Relaxed structures: V5MnSi2

In V5MnSi2, one Si atom in 8 was replaced by Ni or As. All runs used one cell of 32 atoms, in which the atoms and the lattice relaxed.

V5MnSi2 (P-4m2), relaxed in HSE06:
{"group": "P-4m2", "cell": {"a": 4.589, "c": 4.606}, "sites": [["Mn", "1d", 0, 0, 0.5], ["Si", "2g", 0, 0.5, 0.7528], ["V", "1a", 0, 0, 0], ["V", "4k", 0.2519, 0.5, 0.2494]]}

Ni substituting for Si in V5MnSi2 (P-4m2), 1 in 8, relaxed in r2SCAN:
{"group": "Imm2", "cell": {"a": 9.211, "b": 9.22, "c": 9.258}, "sites": [["Mn", "4d", 0, 0.2477, 0.2526], ["Mn", "4d", 0, 0.2547, 0.7513], ["Ni", "2a", 0, 0, 0.6262], ["Si", "2a", 0, 0, 0.1229], ["Si", "2b", 0, 0.5, 0.1253], ["Si", "2b", 0, 0.5, 0.6246], ["Si", "8e", 0.2496, 0.25, 0.3754], ["V", "4c", 0.1238, 0, 0.8734], ["V", "4c", 0.1242, 0, 0.3717], ["V", "4c", 0.127, 0.5, 0.3738], ["V", "4c", 0.1276, 0.5, 0.8762], ["V", "4d", 0, 0.2488, 0.5018], ["V", "4d", 0, 0.2494, 0.9982], ["V", "8e", 0.249, 0.3737, 0.6248], ["V", "8e", 0.2498, 0.3762, 0.1256]]}

Ni substituting for Si in V5MnSi2 (P-4m2), 1 in 8, relaxed in PBEsol:
{"group": "Imm2", "cell": {"a": 9.159, "b": 9.174, "c": 9.215}, "sites": [["Mn", "4d", 0, 0.2478, 0.2519], ["Mn", "4d", 0, 0.2542, 0.7508], ["Ni", "2a", 0, 0, 0.6267], ["Si", "2a", 0, 0, 0.1233], ["Si", "2b", 0, 0.5, 0.1253], ["Si", "2b", 0, 0.5, 0.6246], ["Si", "8e", 0.2495, 0.25, 0.3753], ["V", "4c", 0.124, 0, 0.8732], ["V", "4c", 0.1242, 0, 0.3722], ["V", "4c", 0.1267, 0.5, 0.3736], ["V", "4c", 0.1272, 0.5, 0.8759], ["V", "4d", 0, 0.2483, 0.502], ["V", "4d", 0, 0.2492, 0.9985], ["V", "8e", 0.249, 0.3734, 0.625], ["V", "8e", 0.2499, 0.1242, 0.6257]]}

Ni substituting for Si in V5MnSi2 (P-4m2), 1 in 8, relaxed in HSE06:
{"group": "Imm2", "cell": {"a": 9.178, "b": 9.186, "c": 9.203}, "sites": [["Mn", "4c", 0.2458, 0.5, 0.9966], ["Mn", "4c", 0.2468, 0, 0.9939], ["Ni", "2a", 0, 0, 0.6277], ["Si", "2a", 0, 0, 0.1279], ["Si", "2b", 0, 0.5, 0.1254], ["Si", "2b", 0, 0.5, 0.6256], ["Si", "8e", 0.25, 0.2503, 0.3742], ["V", "4c", 0.249, 0, 0.2539], ["V", "4c", 0.2499, 0, 0.7495], ["V", "4d", 0, 0.124, 0.3764], ["V", "4d", 0, 0.1247, 0.8782], ["V", "4d", 0, 0.3719, 0.8733], ["V", "4d", 0, 0.372, 0.3758], ["V", "8e", 0.1233, 0.251, 0.6243], ["V", "8e", 0.1259, 0.2509, 0.1261]]}

As substituting for Si in V5MnSi2 (P-4m2), 1 in 8, relaxed in r2SCAN:
{"group": "Imm2", "cell": {"a": 9.229, "b": 9.236, "c": 9.26}, "sites": [["As", "2a", 0, 0, 0.6239], ["Mn", "4d", 0, 0.2506, 0.2504], ["Mn", "4d", 0, 0.2533, 0.7514], ["Si", "2a", 0, 0, 0.1243], ["Si", "2b", 0, 0.5, 0.1245], ["Si", "2b", 0, 0.5, 0.6242], ["Si", "8e", 0.25, 0.25, 0.8757], ["V", "4c", 0.1254, 0.5, 0.3753], ["V", "4c", 0.1255, 0.5, 0.8747], ["V", "4c", 0.1259, 0, 0.8765], ["V", "4c", 0.1262, 0, 0.3731], ["V", "4d", 0, 0.2503, 0.9999], ["V", "4d", 0, 0.252, 0.4989], ["V", "8e", 0.2482, 0.3744, 0.125], ["V", "8e", 0.2497, 0.1248, 0.125]]}

As substituting for Si in V5MnSi2 (P-4m2), 1 in 8, relaxed in PBEsol:
{"group": "Imm2", "cell": {"a": 9.18, "b": 9.184, "c": 9.221}, "sites": [["As", "2a", 0, 0, 0.624], ["Mn", "4d", 0, 0.2506, 0.2502], ["Mn", "4d", 0, 0.2529, 0.7511], ["Si", "2a", 0, 0, 0.1244], ["Si", "2b", 0, 0.5, 0.1245], ["Si", "2b", 0, 0.5, 0.6243], ["Si", "8e", 0.25, 0.25, 0.8756], ["V", "4c", 0.1251, 0.5, 0.3751], ["V", "4c", 0.1253, 0.5, 0.8744], ["V", "4c", 0.1256, 0, 0.8761], ["V", "4c", 0.1259, 0, 0.3732], ["V", "4d", 0, 0.2502, 0], ["V", "4d", 0, 0.2517, 0.4991], ["V", "8e", 0.2485, 0.3744, 0.1252], ["V", "8e", 0.2497, 0.1248, 0.1252]]}

As substituting for Si in V5MnSi2 (P-4m2), 1 in 8, relaxed in HSE06:
{"group": "Imm2", "cell": {"a": 9.19, "b": 9.195, "c": 9.21}, "sites": [["As", "2a", 0, 0, 0.6235], ["Mn", "4d", 0, 0.2503, 0.2513], ["Mn", "4d", 0, 0.2521, 0.7522], ["Si", "2a", 0, 0, 0.1236], ["Si", "2b", 0, 0.5, 0.124], ["Si", "2b", 0, 0.5, 0.6236], ["Si", "8e", 0.25, 0.25, 0.8762], ["V", "4c", 0.1258, 0.5, 0.3758], ["V", "4c", 0.1259, 0.5, 0.8752], ["V", "4c", 0.1264, 0, 0.8768], ["V", "4c", 0.1266, 0, 0.3737], ["V", "4d", 0, 0.2504, 0.9991], ["V", "4d", 0, 0.252, 0.4979], ["V", "8e", 0.2483, 0.3744, 0.1246], ["V", "8e", 0.2496, 0.1248, 0.1246]]}
